Relaxed point defects in Y2SiS (Cmcm)

Each is one defect in a periodic cell, named by the atoms that it adds and removes. Nearby atoms may have rearranged, and its site needn't be the most stable one. Unless it was free, the lattice is the bulk crystal's, which may come from another functional.

One S vacancy (S17Si18Y36), relaxed in r2SCAN:
71
Lattice="0 0 11.7062 6.1119 -10.8333 0 24.4475 -21.6666 0" pbc="T T T"
S 26.468 -28.333 0.976
Y 26.494 -25.557 0.976
Si 22.415 -22.5 0.976
Y 20.374 -20.22 0.976
S 16.315 -17.5 0.976
Y 12.224 -14.732 0.976
Y 16.289 -14.724 0.976
Si 8.145 -11.667 0.976
Si 12.224 -11.73 0.976
Y 10.185 -9.387 0.976
Y 6.112 -9.279 0.976
S 24.447 -25.827 2.927
Y 20.374 -23.114 2.924
Y 24.447 -23.099 2.915
Si 18.336 -20.815 2.923
Si 22.41 -20.805 2.923
Y 14.284 -17.769 2.949
Y 18.336 -17.775 2.912
S 14.249 -15.007 2.915
Y 10.185 -12.28 2.924
Si 8.149 -9.972 2.923
Y 4.051 -6.935 2.949
S 4.087 -4.173 2.915
S 26.487 -28.339 4.875
Y 26.493 -25.565 4.871
Si 22.412 -22.526 4.875
Y 20.372 -20.23 4.879
S 16.296 -17.506 4.875
Y 12.224 -14.745 4.866
Y 16.29 -14.732 4.871
Si 8.147 -11.692 4.875
Si 12.224 -11.692 4.879
Y 6.112 -9.385 4.86
Y 10.188 -9.396 4.879
S 6.112 -6.668 4.887
S 24.447 -25.828 6.829
Y 20.375 -23.117 6.829
Y 24.447 -23.109 6.829
Si 18.336 -20.811 6.829
Si 22.413 -20.806 6.829
Y 14.243 -17.769 6.829
Y 18.336 -17.767 6.829
S 14.263 -15.001 6.829
Y 10.184 -12.284 6.829
Si 8.147 -9.973 6.829
Y 4.093 -6.935 6.829
S 4.073 -4.167 6.829
S 26.487 -28.339 8.782
Y 26.493 -25.565 8.786
Si 22.412 -22.526 8.783
Y 20.372 -20.23 8.778
S 16.296 -17.506 8.782
Y 12.224 -14.745 8.791
Y 16.29 -14.732 8.786
Si 8.147 -11.692 8.783
Si 12.224 -11.692 8.778
Y 6.112 -9.385 8.797
Y 10.188 -9.396 8.778
S 6.112 -6.668 8.77
S 24.447 -25.827 10.731
Y 20.374 -23.114 10.733
Y 24.447 -23.099 10.743
Si 18.336 -20.815 10.734
Si 22.41 -20.805 10.734
Y 14.284 -17.769 10.708
Y 18.336 -17.775 10.745
S 14.249 -15.007 10.742
Y 10.185 -12.28 10.733
Si 8.149 -9.972 10.734
Y 4.051 -6.935 10.708
S 4.087 -4.173 10.742
